Relaxed structures: RaCd2Sb2

In RaCd2Sb2, one Cd atom in 12 was replaced by Ag, In or Au. All runs used one cell of 30 atoms, in which the atoms and the lattice relaxed.

RaCd2Sb2 (P-3m1), relaxed in r2SCAN:
{"group": "P-3m1", "cell": {"a": 4.85, "c": 8.36}, "sites": [["Cd", "2d", "1/3", "2/3", 0.6296], ["Ra", "1a", 0, 0, 0], ["Sb", "2d", "1/3", "2/3", 0.2714]]}

RaCd2Sb2 (P-3m1), relaxed in PBEsol:
{"group": "P-3m1", "cell": {"a": 4.8, "c": 8.189}, "sites": [["Cd", "2d", "1/3", "2/3", 0.6309], ["Ra", "1a", 0, 0, 0], ["Sb", "2d", "1/3", "2/3", 0.2698]]}

Ag substituting for Cd in RaCd2Sb2 (P-3m1), 1 in 12, relaxed in r2SCAN:
{"group": "P31m", "cell": {"a": 8.371, "c": 16.745}, "sites": [["Ag", "1a", 0, 0, 0.8161], ["Cd", "1a", 0, 0, 0.314], ["Cd", "2b", "1/3", "2/3", 0.3137], ["Cd", "2b", "1/3", "2/3", 0.8168], ["Cd", "3c", 0, 0.6664, 0.185], ["Cd", "3c", 0, 0.673, 0.6879], ["Ra", "3c", 0, 0.3321, 0.9973], ["Ra", "3c", 0, 0.3342, 0.5014], ["Sb", "1a", 0, 0, 0.1356], ["Sb", "1a", 0, 0, 0.6336], ["Sb", "2b", "1/3", "2/3", 0.1349], ["Sb", "2b", "1/3", "2/3", 0.6379], ["Sb", "3c", 0, 0.6667, 0.3638], ["Sb", "3c", 0, 0.6704, 0.8627]]}

Ag substituting for Cd in RaCd2Sb2 (P-3m1), 1 in 12, relaxed in PBEsol:
{"group": "P31m", "cell": {"a": 8.264, "c": 16.444}, "sites": [["Ag", "1a", 0, 0, 0.8149], ["Cd", "1a", 0, 0, 0.3141], ["Cd", "2b", "1/3", "2/3", 0.314], ["Cd", "2b", "1/3", "2/3", 0.8177], ["Cd", "3c", 0, 0.6664, 0.1848], ["Cd", "3c", 0, 0.6716, 0.6874], ["Ra", "3c", 0, 0.3328, 0.9972], ["Ra", "3c", 0, 0.3336, 0.5014], ["Sb", "1a", 0, 0, 0.1345], ["Sb", "1a", 0, 0, 0.6336], ["Sb", "2b", "1/3", "2/3", 0.1341], ["Sb", "2b", "1/3", "2/3", 0.6371], ["Sb", "3c", 0, 0.6667, 0.3648], ["Sb", "3c", 0, 0.6722, 0.8635]]}

In substituting for Cd in RaCd2Sb2 (P-3m1), 1 in 12, relaxed in r2SCAN:
{"group": "P31m", "cell": {"a": 8.477, "c": 16.581}, "sites": [["Cd", "1a", 0, 0, 0.3163], ["Cd", "2b", "1/3", "2/3", 0.3165], ["Cd", "2b", "1/3", "2/3", 0.8136], ["Cd", "3c", 0, 0.6614, 0.6822], ["Cd", "3c", 0, 0.6668, 0.1847], ["In", "1a", 0, 0, 0.816], ["Ra", "3c", 0, 0.3326, 0.4997], ["Ra", "3c", 0, 0.3343, 0.0019], ["Sb", "1a", 0, 0, 0.1358], ["Sb", "1a", 0, 0, 0.6397], ["Sb", "2b", "1/3", "2/3", 0.1365], ["Sb", "2b", "1/3", "2/3", 0.6349], ["Sb", "3c", 0, 0.6646, 0.8635], ["Sb", "3c", 0, 0.6666, 0.3644]]}

In substituting for Cd in RaCd2Sb2 (P-3m1), 1 in 12, relaxed in PBEsol:
{"group": "P31m", "cell": {"a": 8.367, "c": 16.278}, "sites": [["Cd", "1a", 0, 0, 0.3169], ["Cd", "2b", "1/3", "2/3", 0.3171], ["Cd", "2b", "1/3", "2/3", 0.8138], ["Cd", "3c", 0, 0.6616, 0.6817], ["Cd", "3c", 0, 0.6668, 0.1841], ["In", "1a", 0, 0, 0.8169], ["Ra", "3c", 0, 0.3327, 0.4996], ["Ra", "3c", 0, 0.334, 0.002], ["Sb", "1a", 0, 0, 0.135], ["Sb", "1a", 0, 0, 0.6386], ["Sb", "2b", "1/3", "2/3", 0.1356], ["Sb", "2b", "1/3", "2/3", 0.6337], ["Sb", "3c", 0, 0.6635, 0.8646], ["Sb", "3c", 0, 0.6665, 0.3654]]}

Au substituting for Cd in RaCd2Sb2 (P-3m1), 1 in 12, relaxed in r2SCAN:
{"group": "P31m", "cell": {"a": 8.361, "c": 16.834}, "sites": [["Au", "1a", 0, 0, 0.8574], ["Cd", "1a", 0, 0, 0.313], ["Cd", "2b", "1/3", "2/3", 0.3129], ["Cd", "2b", "1/3", "2/3", 0.8119], ["Cd", "3c", 0, 0.6663, 0.1848], ["Cd", "3c", 0, 0.6768, 0.6855], ["Ra", "3c", 0, 0.3328, 0.9983], ["Ra", "3c", 0, 0.3335, 0.4999], ["Sb", "1a", 0, 0, 0.1358], ["Sb", "1a", 0, 0, 0.6297], ["Sb", "2b", "1/3", "2/3", 0.1345], ["Sb", "2b", "1/3", "2/3", 0.6363], ["Sb", "3c", 0, 0.6665, 0.3622], ["Sb", "3c", 0, 0.6718, 0.8602]]}

Au substituting for Cd in RaCd2Sb2 (P-3m1), 1 in 12, relaxed in PBEsol:
{"group": "P31m", "cell": {"a": 8.259, "c": 16.508}, "sites": [["Au", "1a", 0, 0, 0.8545], ["Cd", "1a", 0, 0, 0.3135], ["Cd", "2b", "1/3", "2/3", 0.3132], ["Cd", "2b", "1/3", "2/3", 0.8128], ["Cd", "3c", 0, 0.6663, 0.1846], ["Cd", "3c", 0, 0.6739, 0.685], ["Ra", "3c", 0, 0.3323, 0.5002], ["Ra", "3c", 0, 0.3326, 0.998], ["Sb", "1a", 0, 0, 0.1348], ["Sb", "1a", 0, 0, 0.6316], ["Sb", "2b", "1/3", "2/3", 0.1333], ["Sb", "2b", "1/3", "2/3", 0.6349], ["Sb", "3c", 0, 0.6662, 0.3636], ["Sb", "3c", 0, 0.6713, 0.8611]]}
